Relaxed structures from a DFT study of the recoil ejection of Cl from the surface of Si(100)-(2×1), with one OH and one H on each dimer, and every OH on the same side of the row, then modified (OH replaced by Cl: 0.8 per nm²)

They can include metastable forms, forms that only their symmetry keeps from distorting, and reference structures, such as a clean host or a free molecule. Many lattices were held, and may come from another functional. Learned potentials proposed many of the starting structures, and made any amorphous part.

A slab (1 Cl, 23 H, 3 O and 56 Si atoms), relaxed in r2SCAN with the first 32 atoms held:
83
Lattice="10.8715 0 0 0 10.8715 0 0 0 25" pbc="T T F"
H 0.806 0.806 2.006
H 6.239 0.804 2
H 1.912 1.912 2.006
H 7.35 1.914 2
H 3.524 3.524 2.006
H 8.957 3.522 2
H 4.63 4.63 2.006
H 10.068 4.632 2
H 0.804 6.239 2
H 6.242 6.242 2.006
H 7.348 7.348 2.006
H 1.914 7.35 2
H 3.522 8.957 2
H 8.959 8.959 2.006
H 4.632 10.068 2
H 10.066 10.066 2.006
Si 0 0 2.928
Si 5.436 0 2.928
Si 2.718 2.718 2.928
Si 8.154 2.718 2.928
Si 0 5.436 2.928
Si 5.436 5.436 2.928
Si 2.718 8.154 2.928
Si 8.154 8.154 2.928
Si 4.077 1.359 4.287
Si 9.513 1.359 4.287
Si 1.359 4.077 4.287
Si 6.795 4.077 4.287
Si 4.077 6.795 4.287
Si 9.513 6.795 4.287
Si 1.359 9.513 4.287
Si 6.795 9.513 4.287
Si 8.131 0.018 5.645
Si 5.462 2.692 5.64
Si 10.851 2.74 5.641
Si 8.175 5.414 5.641
Si 2.696 5.46 5.641
Si 0.017 8.138 5.644
Si 5.412 8.178 5.642
Si 2.741 10.849 5.641
Si 1.359 1.356 6.916
Si 4.081 4.074 6.91
Si 6.792 6.796 6.916
Si 9.509 9.516 6.935
Si 6.792 1.351 7.082
Si 9.512 4.076 7.076
Si 1.362 6.805 7.074
Si 4.079 9.516 7.084
Si 2.735 2.703 8.223
Si 5.441 5.429 8.232
Si 8.147 8.143 8.247
Si 0.007 0.007 8.25
Si 8.156 2.707 8.474
Si 0.004 5.445 8.46
Si 2.714 8.166 8.485
Si 5.435 10.869 8.495
Si 9.583 1.287 9.741
Si 4.001 1.429 9.738
Si 1.439 4.003 9.675
Si 6.726 4.138 9.714
Si 4.141 6.714 9.713
Si 9.448 6.861 9.726
Si 6.872 9.439 9.743
Si 1.287 9.599 9.746
Si 0.491 2.26 10.941
Si 4.933 3.226 10.934
Si 3.205 4.917 10.929
Si 5.951 7.613 10.916
Si 2.198 0.531 10.961
Si 7.669 5.909 10.951
Si 10.369 8.654 10.951
Si 8.669 10.357 10.961
H 5.299 2.865 12.335
H 10.746 8.272 12.341
H 2.571 0.168 12.358
O 10.863 2.803 12.436
H 8.287 10.73 12.351
O 2.632 5.267 12.454
O 8.02 5.54 12.526
H 8.627 4.809 12.699
H 0.621 3.371 12.901
Cl 5.366 8.061 12.873
H 3.19 5.823 13.015
